Relaxed structures: P21/m MoTe2(001) on Im-3m Mo(110)

4 cells of MoTe2(001) on 12 of Mo(110), with [010] along [3-31]; the film is strained by −0.3% and −4.7% in the plane and +4.1% along its normal. The learned potential PET-MAD placed the film on the substrate, for up to three pairs of terminations. DFT then relaxed up to 6 Å on each side of the interface, with the rest of the substrate held and the rest of the film rigid, and the same atoms of each slab alone.

The interface (88 Mo and 32 Te atoms), relaxed in r2SCAN+rVV10:
120
Lattice="-4.5449 5.142 0 -7.2719 -10.284 0 0 0 38.4" pbc="T T F"
Mo -6.364 -8.996 6.885
Mo -10 -6.425 6.885
Mo -7.273 -6.425 6.885
Mo -4.546 -6.425 6.885
Mo -8.182 -3.854 6.885
Mo -5.455 -3.854 6.885
Mo -2.728 -3.854 6.885
Mo -6.364 -1.283 6.885
Mo -3.637 -1.283 6.885
Mo -0.91 -1.283 6.885
Mo -4.546 1.288 6.885
Mo -1.819 1.288 6.885
Mo -8.181 -7.713 9.005
Mo -5.454 -7.713 9.005
Mo -9.09 -5.142 9.005
Mo -6.363 -5.142 9.005
Mo -3.636 -5.142 9.005
Mo -7.272 -2.571 9.005
Mo -4.545 -2.571 9.005
Mo -1.818 -2.571 9.005
Mo -5.454 0 9.005
Mo -2.727 0 9.005
Mo 0 0 9.005
Mo -3.636 2.571 9.005
Mo -6.363 -8.998 11.231
Mo -9.999 -6.428 11.231
Mo -7.272 -6.428 11.231
Mo -4.545 -6.428 11.231
Mo -8.181 -3.857 11.231
Mo -5.454 -3.857 11.231
Mo -2.727 -3.857 11.231
Mo -6.363 -1.286 11.231
Mo -3.636 -1.286 11.231
Mo -0.909 -1.286 11.231
Mo -4.545 1.285 11.231
Mo -1.818 1.285 11.231
Mo -8.175 -7.709 13.461
Mo -9.088 -5.142 13.455
Mo -6.358 -5.139 13.456
Mo -3.633 -5.137 13.458
Mo -9.994 -2.571 13.455
Mo -7.266 -2.57 13.451
Mo -4.537 -2.568 13.451
Mo -5.457 0.009 13.458
Mo -2.722 0.006 13.466
Mo -0.004 0.005 13.462
Mo -6.353 2.572 13.456
Mo -3.632 2.575 13.47
Mo -3.626 -1.27 15.647
Mo -9.996 -6.427 15.685
Mo -7.261 -6.423 15.668
Mo -10.891 -3.853 15.66
Mo -5.467 -3.86 15.666
Mo -8.155 -3.847 15.661
Mo -2.737 -3.847 15.677
Mo -9.078 -1.281 15.667
Mo -6.35 -1.283 15.661
Mo -4.532 1.307 15.706
Mo -1.82 1.3 15.713
Mo -5.452 3.856 15.711
Mo -8.169 -7.715 17.818
Mo -9.073 -5.153 17.774
Mo -3.649 -5.122 17.816
Mo -9.963 -2.597 17.802
Mo -4.53 -2.527 17.778
Mo -5.432 0.002 17.775
Mo -6.296 -5.12 17.895
Mo -7.303 -2.603 17.903
Mo -1.823 -2.52 17.858
Mo -2.733 0.048 17.885
Mo -0.009 -0.007 17.872
Mo -3.626 2.577 17.994
Te -6.678 -8.598 20.119
Te -6.679 0.369 20.165
Te -8.957 -6.085 20.266
Te -5.252 3.618 20.338
Te -4.312 -2.211 20.393
Te -3.093 0.95 20.631
Te -7.807 -2.866 20.745
Te -5.608 -5.418 20.772
Mo -7.39 -6.996 22.212
Mo -9.715 -4.325 22.198
Mo -2.547 -3.141 22.2
Mo -5.062 -0.364 22.184
Mo -0.752 0.614 22.256
Mo -3.123 3.263 22.285
Mo -7.837 -0.642 22.376
Mo -5.575 -3.177 22.45
Te -2.703 -0.824 23.678
Te -5.166 -7.263 23.847
Te -7.467 -4.715 23.816
Te -4.932 1.791 23.834
Te -8.787 -7.978 24.246
Te -11.031 -5.354 24.295
Te -3.904 -4.03 24.355
Te -6.227 -1.435 24.38
Te -6.654 -6.286 27.458
Te -8.927 -3.715 27.458
Te -1.882 -2.429 27.458
Te -4.155 0.142 27.458
Te -7.895 -9.493 28.007
Te -10.167 -6.922 28.007
Te -5.395 -3.066 28.007
Te -7.668 -0.495 28.007
Mo -6 -8.01 29.439
Mo -8.272 -5.439 29.439
Mo -3.5 -1.583 29.439
Mo -5.773 0.988 29.439
Mo -5.386 -5.33 29.638
Mo -7.659 -2.759 29.638
Mo -2.886 1.097 29.638
Mo -5.159 3.668 29.638
Te -8.266 -7.707 31.082
Te -10.539 -5.136 31.082
Te -3.494 -3.85 31.082
Te -5.767 -1.279 31.082
Te -7.004 -4.481 31.618
Te -9.277 -1.91 31.618
Te -2.232 -0.624 31.618
Te -4.504 1.947 31.618

The strained slab of P21/m MoTe2(001) alone (16 Mo and 32 Te atoms), relaxed in r2SCAN+rVV10:
48
Lattice="-4.5449 5.142 0 -7.2719 -10.284 0 0 0 25.6" pbc="T T F"
Te -6.772 -8.661 7.076
Te -9.044 -6.09 7.077
Te -4.273 -2.232 7.077
Te -6.546 0.339 7.077
Te -5.567 -5.467 7.638
Te -7.84 -2.896 7.638
Te -3.067 0.959 7.638
Te -5.339 3.53 7.638
Mo -7.451 -6.96 9.056
Mo -9.724 -4.389 9.056
Mo -2.68 -3.102 9.056
Mo -4.953 -0.531 9.056
Mo -5.544 -3.212 9.248
Mo -7.817 -0.64 9.248
Mo -0.771 0.643 9.248
Mo -3.044 3.214 9.248
Te -5.154 -7.275 10.661
Te -7.427 -4.704 10.66
Te -2.656 -0.846 10.661
Te -4.928 1.725 10.661
Te -8.726 -7.943 11.231
Te -10.999 -5.372 11.231
Te -3.955 -4.085 11.231
Te -6.228 -1.514 11.231
Te -6.737 -6.368 14.333
Te -9.009 -3.797 14.333
Te -1.965 -2.511 14.333
Te -4.237 0.06 14.333
Te -5.478 -3.148 14.882
Te -7.75 -0.577 14.882
Te -0.705 0.709 14.882
Te -2.978 3.28 14.882
Mo -6.082 -8.092 16.315
Mo -8.355 -5.521 16.315
Mo -3.583 -1.665 16.315
Mo -5.855 0.906 16.315
Mo -5.468 -5.412 16.513
Mo -7.741 -2.841 16.513
Mo -2.969 1.015 16.513
Mo -5.241 3.586 16.513
Te -8.349 -7.789 17.957
Te -10.621 -5.218 17.957
Te -3.577 -3.933 17.957
Te -5.849 -1.362 17.957
Te -7.087 -4.563 18.493
Te -9.359 -1.992 18.493
Te -2.314 -0.706 18.493
Te -4.587 1.865 18.493

The interface (88 Mo and 32 Te atoms), relaxed in r2SCAN+rVV10:
120
Lattice="-4.5449 5.142 0 -7.2719 -10.284 0 0 0 38.4" pbc="T T F"
Mo -6.364 -8.996 6.896
Mo -10 -6.425 6.896
Mo -7.273 -6.425 6.896
Mo -4.546 -6.425 6.896
Mo -8.182 -3.854 6.896
Mo -5.455 -3.854 6.896
Mo -2.728 -3.854 6.896
Mo -6.364 -1.283 6.896
Mo -3.637 -1.283 6.896
Mo -0.91 -1.283 6.896
Mo -4.546 1.288 6.896
Mo -1.819 1.288 6.896
Mo -8.181 -7.713 9.017
Mo -5.454 -7.713 9.017
Mo -9.09 -5.142 9.017
Mo -6.363 -5.142 9.017
Mo -3.636 -5.142 9.017
Mo -7.272 -2.571 9.017
Mo -4.545 -2.571 9.017
Mo -1.818 -2.571 9.017
Mo -5.454 0 9.017
Mo -2.727 0 9.017
Mo 0 0 9.017
Mo -3.636 2.571 9.017
Mo -6.363 -8.998 11.242
Mo -9.999 -6.428 11.242
Mo -7.272 -6.428 11.242
Mo -4.545 -6.428 11.242
Mo -8.181 -3.857 11.242
Mo -5.454 -3.857 11.242
Mo -2.727 -3.857 11.242
Mo -6.363 -1.286 11.242
Mo -3.636 -1.286 11.242
Mo -0.909 -1.286 11.242
Mo -4.545 1.285 11.242
Mo -1.818 1.285 11.242
Mo -8.178 -7.722 13.47
Mo -5.456 -7.717 13.47
Mo -9.098 -5.144 13.463
Mo -6.368 -5.143 13.463
Mo -3.64 -5.141 13.466
Mo -7.276 -2.573 13.468
Mo -4.546 -2.571 13.467
Mo -5.458 -0.004 13.474
Mo -2.73 -0.004 13.482
Mo -0.009 -0.001 13.467
Mo -6.358 2.566 13.475
Mo -3.64 2.565 13.477
Mo -10.008 -6.441 15.657
Mo -7.284 -6.427 15.671
Mo -4.556 -6.431 15.677
Mo -10.897 -3.865 15.689
Mo -8.167 -3.851 15.676
Mo -5.478 -3.865 15.671
Mo -2.742 -3.858 15.671
Mo -6.372 -1.289 15.68
Mo -3.638 -1.285 15.698
Mo -0.909 -1.284 15.723
Mo -4.541 1.272 15.725
Mo -1.828 1.263 15.716
Mo -8.203 -7.714 17.784
Mo -9.104 -5.183 17.786
Mo -3.673 -5.114 17.81
Mo -9.984 -2.585 17.829
Mo -4.561 -2.562 17.787
Mo -5.464 0.004 17.831
Mo -6.333 -5.109 17.913
Mo -7.335 -2.593 17.903
Mo -3.627 2.523 17.895
Mo -6.35 2.581 17.885
Mo -4.535 5.091 17.874
Mo -2.735 -0.006 18.006
Te -6.97 0.899 20.124
Te -6.97 -8.07 20.18
Te -4.692 -1.617 20.274
Te -9.331 -5.488 20.397
Te -1.125 -1.034 20.36
Te -3.283 1.633 20.645
Te -5.844 -4.836 20.765
Te -8.039 -2.285 20.773
Mo -8.591 -7.332 22.19
Mo -11.094 -4.569 22.206
Mo -3.931 -3.382 22.204
Mo -6.262 -0.702 22.216
Mo -3.258 -0.682 22.296
Mo -5.625 1.965 22.267
Mo -5.798 -7.074 22.389
Mo -8.087 -4.509 22.463
Te -3.676 3.402 23.689
Te -6.18 -2.982 23.822
Te -1.446 0.791 23.833
Te -8.477 -0.439 23.858
Te -2.627 -2.356 24.303
Te -4.871 0.267 24.256
Te -7.43 -6.27 24.383
Te -9.76 -3.684 24.377
Te -5.378 -4.601 27.491
Te -7.651 -2.03 27.491
Te -0.606 -0.745 27.491
Te -2.878 1.826 27.491
Te -6.644 -7.829 28.036
Te -8.916 -5.258 28.036
Te -4.144 -1.401 28.036
Te -6.416 1.17 28.036
Mo -6.031 -2.881 29.476
Mo -8.304 -0.31 29.476
Mo -1.259 0.975 29.476
Mo -3.531 3.546 29.476
Mo -6.647 -5.562 29.666
Mo -8.92 -2.991 29.666
Mo -1.875 -1.706 29.666
Mo -4.147 0.865 29.666
Te -8.54 -7.046 31.119
Te -10.812 -4.475 31.119
Te -3.767 -3.189 31.119
Te -6.04 -0.619 31.119
Te -5.034 -6.413 31.645
Te -7.307 -3.843 31.645
Te -2.535 0.014 31.645
Te -4.807 2.585 31.645

The strained slab of P21/m MoTe2(001) alone (16 Mo and 32 Te atoms), relaxed in r2SCAN+rVV10:
48
Lattice="-4.5449 5.142 0 -7.2719 -10.284 0 0 0 25.6" pbc="T T F"
Te -7.242 -8.118 7.072
Te -9.515 -5.547 7.072
Te -4.746 -1.687 7.072
Te -7.018 0.884 7.072
Te -5.953 -4.887 7.63
Te -8.225 -2.316 7.631
Te -1.183 -1.027 7.631
Te -3.456 1.544 7.631
Mo -8.838 -7.251 9.049
Mo -11.111 -4.68 9.049
Mo -4.07 -3.391 9.05
Mo -6.342 -0.82 9.05
Mo -5.973 -7.138 9.246
Mo -8.244 -4.568 9.246
Mo -3.476 -0.708 9.246
Mo -5.749 1.864 9.246
Te -4.089 -5.643 10.657
Te -6.361 -3.072 10.658
Te -1.586 0.781 10.657
Te -3.859 3.352 10.657
Te -7.577 -6.277 11.227
Te -9.848 -3.706 11.226
Te -2.808 -2.417 11.227
Te -5.08 0.154 11.226
Te -5.625 -4.745 14.33
Te -7.897 -2.174 14.33
Te -0.853 -0.888 14.33
Te -3.125 1.683 14.33
Te -6.89 -7.972 14.874
Te -9.163 -5.401 14.874
Te -4.39 -1.544 14.874
Te -6.663 1.027 14.874
Mo -4.005 -5.596 16.314
Mo -6.278 -3.024 16.314
Mo -1.506 0.832 16.314
Mo -3.778 3.403 16.314
Mo -6.894 -5.706 16.505
Mo -9.166 -3.135 16.505
Mo -2.122 -1.849 16.505
Mo -4.394 0.722 16.505
Te -8.786 -7.189 17.958
Te -11.059 -4.618 17.958
Te -4.014 -3.333 17.958
Te -6.286 -0.762 17.958
Te -5.281 -6.557 18.483
Te -7.553 -3.986 18.483
Te -2.781 -0.129 18.483
Te -5.054 2.442 18.483
